Relaxed structures from a DFT study of TaCl adsorbed on N-terminated ε-TaN(10-11)

They can include metastable forms and reference structures, such as a clean host or a free molecule. Learned potentials proposed many of the starting structures, and made any amorphous part.

A slab (ClN48Ta49), relaxed in rev-vdW-DF2 with the first 56 atoms held:
98
Lattice="10.7408 0 0 0 10.4199 0 0 0 25" pbc="T T F"
N 3.712 1.023 6
N 9.083 3.628 6
N 3.712 6.233 6
N 9.083 8.838 6
Ta 5.541 0 6.553
Ta 0.17 2.605 6.553
Ta 5.541 5.21 6.553
Ta 0.17 7.815 6.553
Ta 2.224 0 6.961
N 7.594 0.559 6.961
Ta 7.594 2.605 6.961
N 2.224 3.164 6.961
Ta 2.224 5.21 6.961
N 7.594 5.769 6.961
Ta 7.594 7.815 6.961
N 2.224 8.374 6.961
Ta 9.648 0 7.369
Ta 4.277 2.605 7.369
Ta 9.648 5.21 7.369
Ta 4.277 7.815 7.369
N 0.735 1.023 7.922
N 6.106 3.628 7.922
N 0.735 6.233 7.922
N 6.106 8.838 7.922
N 5.292 1.023 8.447
N 10.662 3.628 8.447
N 5.292 6.233 8.447
N 10.662 8.838 8.447
Ta 7.12 0 9
Ta 1.75 2.605 9
Ta 7.12 5.21 9
Ta 1.75 7.815 9
Ta 3.803 0 9.408
N 9.174 0.559 9.408
Ta 9.174 2.605 9.408
N 3.803 3.164 9.408
Ta 3.803 5.21 9.408
N 9.174 5.769 9.408
Ta 9.174 7.815 9.408
N 3.803 8.374 9.408
Ta 0.486 0 9.816
Ta 5.857 2.605 9.816
Ta 0.486 5.21 9.816
Ta 5.857 7.815 9.816
N 2.315 1.023 10.369
N 7.685 3.628 10.369
N 2.315 6.233 10.369
N 7.685 8.838 10.369
N 6.872 1.023 10.894
N 1.501 3.628 10.894
N 6.872 6.233 10.894
N 1.501 8.838 10.894
Ta 8.7 0 11.447
Ta 3.33 2.605 11.447
Ta 8.7 5.21 11.447
Ta 3.33 7.815 11.447
N 5.388 3.17 11.831
Ta 0.03 7.788 11.849
N 0.013 0.554 11.854
Ta 0.012 2.597 11.857
Ta 5.386 5.205 11.85
N 0.011 5.751 11.862
N 5.386 8.374 11.858
Ta 5.396 10.415 11.865
Ta 7.441 2.593 12.261
Ta 2.062 5.213 12.268
Ta 7.446 7.815 12.268
Ta 2.067 10.416 12.272
N 3.893 1.026 12.791
N 9.26 3.627 12.799
N 3.896 6.233 12.806
N 9.292 8.821 12.787
N 8.442 0.971 13.34
N 3.023 3.616 13.337
N 8.41 6.205 13.346
N 3.055 8.828 13.354
Ta 4.907 2.658 13.871
Ta 10.348 5.181 13.941
Ta 4.979 7.857 13.937
Ta 10.367 10.393 13.924
N 6.968 3.183 14.247
N 1.643 0.571 14.337
Ta 1.487 2.582 14.281
Ta 6.851 5.231 14.281
N 1.626 5.787 14.322
Ta 1.512 7.798 14.269
N 7.03 8.402 14.332
Ta 6.914 10.41 14.296
Ta 3.755 0.073 14.596
Ta 3.728 5.248 14.607
Ta 9.102 7.844 14.595
Ta 9.057 2.551 14.667
N 5.376 6.234 15.145
N 10.736 3.539 15.16
N 0.018 8.775 15.159
N 5.4 1.091 15.329
Ta 6.591 2.469 16.146
Cl 6.704 2.867 18.416

A slab (ClN48Ta49), relaxed in rev-vdW-DF2 with the first 56 atoms held:
98
Lattice="10.7408 0 0 0 10.4199 0 0 0 25" pbc="T T F"
N 3.712 1.023 6
N 9.083 3.628 6
N 3.712 6.233 6
N 9.083 8.838 6
Ta 5.541 0 6.553
Ta 0.17 2.605 6.553
Ta 5.541 5.21 6.553
Ta 0.17 7.815 6.553
Ta 2.224 0 6.961
N 7.594 0.559 6.961
Ta 7.594 2.605 6.961
N 2.224 3.164 6.961
Ta 2.224 5.21 6.961
N 7.594 5.769 6.961
Ta 7.594 7.815 6.961
N 2.224 8.374 6.961
Ta 9.648 0 7.369
Ta 4.277 2.605 7.369
Ta 9.648 5.21 7.369
Ta 4.277 7.815 7.369
N 0.735 1.023 7.922
N 6.106 3.628 7.922
N 0.735 6.233 7.922
N 6.106 8.838 7.922
N 5.292 1.023 8.447
N 10.662 3.628 8.447
N 5.292 6.233 8.447
N 10.662 8.838 8.447
Ta 7.12 0 9
Ta 1.75 2.605 9
Ta 7.12 5.21 9
Ta 1.75 7.815 9
Ta 3.803 0 9.408
N 9.174 0.559 9.408
Ta 9.174 2.605 9.408
N 3.803 3.164 9.408
Ta 3.803 5.21 9.408
N 9.174 5.769 9.408
Ta 9.174 7.815 9.408
N 3.803 8.374 9.408
Ta 0.486 0 9.816
Ta 5.857 2.605 9.816
Ta 0.486 5.21 9.816
Ta 5.857 7.815 9.816
N 2.315 1.023 10.369
N 7.685 3.628 10.369
N 2.315 6.233 10.369
N 7.685 8.838 10.369
N 6.872 1.023 10.894
N 1.501 3.628 10.894
N 6.872 6.233 10.894
N 1.501 8.838 10.894
Ta 8.7 0 11.447
Ta 3.33 2.605 11.447
Ta 8.7 5.21 11.447
Ta 3.33 7.815 11.447
N 0.018 5.775 11.831
Ta 5.4 10.394 11.849
N 0.016 0.559 11.858
Ta 0.026 2.6 11.865
N 5.383 3.159 11.854
Ta 5.382 5.202 11.857
Ta 0.015 7.81 11.85
N 5.381 8.356 11.862
Ta 2.076 0.001 12.268
Ta 7.437 2.602 12.272
Ta 2.07 5.198 12.261
Ta 7.433 7.818 12.268
N 3.921 1.006 12.787
N 9.263 3.631 12.791
N 3.89 6.232 12.799
N 9.266 8.838 12.806
N 3.072 3.576 13.34
N 8.393 6.221 13.337
N 3.04 8.81 13.346
N 8.425 1.013 13.354
Ta 10.35 0.042 13.937
Ta 4.997 2.578 13.924
Ta 10.277 5.263 13.871
Ta 4.978 7.786 13.941
N 1.598 5.788 14.247
N 1.66 0.587 14.332
Ta 1.543 2.595 14.296
N 7.014 3.176 14.337
Ta 6.857 5.187 14.281
Ta 1.48 7.836 14.281
N 6.996 8.392 14.322
Ta 6.882 10.403 14.269
Ta 3.732 0.029 14.595
Ta 9.125 2.678 14.596
Ta 9.098 7.853 14.607
Ta 3.687 5.156 14.667
N 0.006 8.839 15.145
N 5.389 0.96 15.159
N 5.365 6.144 15.16
N 0.03 3.696 15.33
Ta 1.22 5.074 16.146
Cl 1.332 5.472 18.417

A slab (ClN48Ta49), relaxed in rev-vdW-DF2 with the first 56 atoms held:
98
Lattice="10.7408 0 0 0 10.4199 0 0 0 25" pbc="T T F"
N 3.712 1.023 6
N 9.083 3.628 6
N 3.712 6.233 6
N 9.083 8.838 6
Ta 5.541 0 6.553
Ta 0.17 2.605 6.553
Ta 5.541 5.21 6.553
Ta 0.17 7.815 6.553
Ta 2.224 0 6.961
N 7.594 0.559 6.961
Ta 7.594 2.605 6.961
N 2.224 3.164 6.961
Ta 2.224 5.21 6.961
N 7.594 5.769 6.961
Ta 7.594 7.815 6.961
N 2.224 8.374 6.961
Ta 9.648 0 7.369
Ta 4.277 2.605 7.369
Ta 9.648 5.21 7.369
Ta 4.277 7.815 7.369
N 0.735 1.023 7.922
N 6.106 3.628 7.922
N 0.735 6.233 7.922
N 6.106 8.838 7.922
N 5.292 1.023 8.447
N 10.662 3.628 8.447
N 5.292 6.233 8.447
N 10.662 8.838 8.447
Ta 7.12 0 9
Ta 1.75 2.605 9
Ta 7.12 5.21 9
Ta 1.75 7.815 9
Ta 3.803 0 9.408
N 9.174 0.559 9.408
Ta 9.174 2.605 9.408
N 3.803 3.164 9.408
Ta 3.803 5.21 9.408
N 9.174 5.769 9.408
Ta 9.174 7.815 9.408
N 3.803 8.374 9.408
Ta 0.486 0 9.816
Ta 5.857 2.605 9.816
Ta 0.486 5.21 9.816
Ta 5.857 7.815 9.816
N 2.315 1.023 10.369
N 7.685 3.628 10.369
N 2.315 6.233 10.369
N 7.685 8.838 10.369
N 6.872 1.023 10.894
N 1.501 3.628 10.894
N 6.872 6.233 10.894
N 1.501 8.838 10.894
Ta 8.7 0 11.447
Ta 3.33 2.605 11.447
Ta 8.7 5.21 11.447
Ta 3.33 7.815 11.447
N 0.02 5.772 11.839
N 0.014 0.562 11.859
Ta 0.023 2.604 11.864
N 5.38 3.155 11.851
Ta 5.383 5.197 11.854
Ta 0.017 7.807 11.856
N 5.38 8.357 11.859
Ta 5.398 10.395 11.85
Ta 7.432 2.598 12.266
Ta 2.074 5.199 12.273
Ta 7.435 7.823 12.263
Ta 2.072 10.419 12.27
N 3.915 1.006 12.789
N 9.256 3.632 12.789
N 3.898 6.223 12.806
N 9.27 8.841 12.804
N 8.422 1.014 13.348
N 3.066 3.58 13.332
N 8.396 6.227 13.328
N 3.033 8.807 13.344
Ta 10.347 0.043 13.938
Ta 4.991 2.583 13.922
Ta 10.261 5.266 13.879
Ta 4.987 7.793 13.939
N 1.655 0.591 14.334
Ta 1.532 2.602 14.304
N 7.004 3.166 14.339
Ta 6.874 5.184 14.272
N 1.611 5.797 14.302
Ta 1.475 7.849 14.298
N 7 8.398 14.319
Ta 6.875 10.409 14.268
Ta 3.726 0.022 14.595
Ta 9.092 2.675 14.589
Ta 9.093 7.858 14.604
Ta 3.725 5.143 14.668
N 5.407 6.171 15.139
N 5.379 0.963 15.16
N 10.738 8.845 15.158
N 10.713 3.7 15.34
Ta 1.312 4.94 16.097
Cl 3.312 5.002 17.393
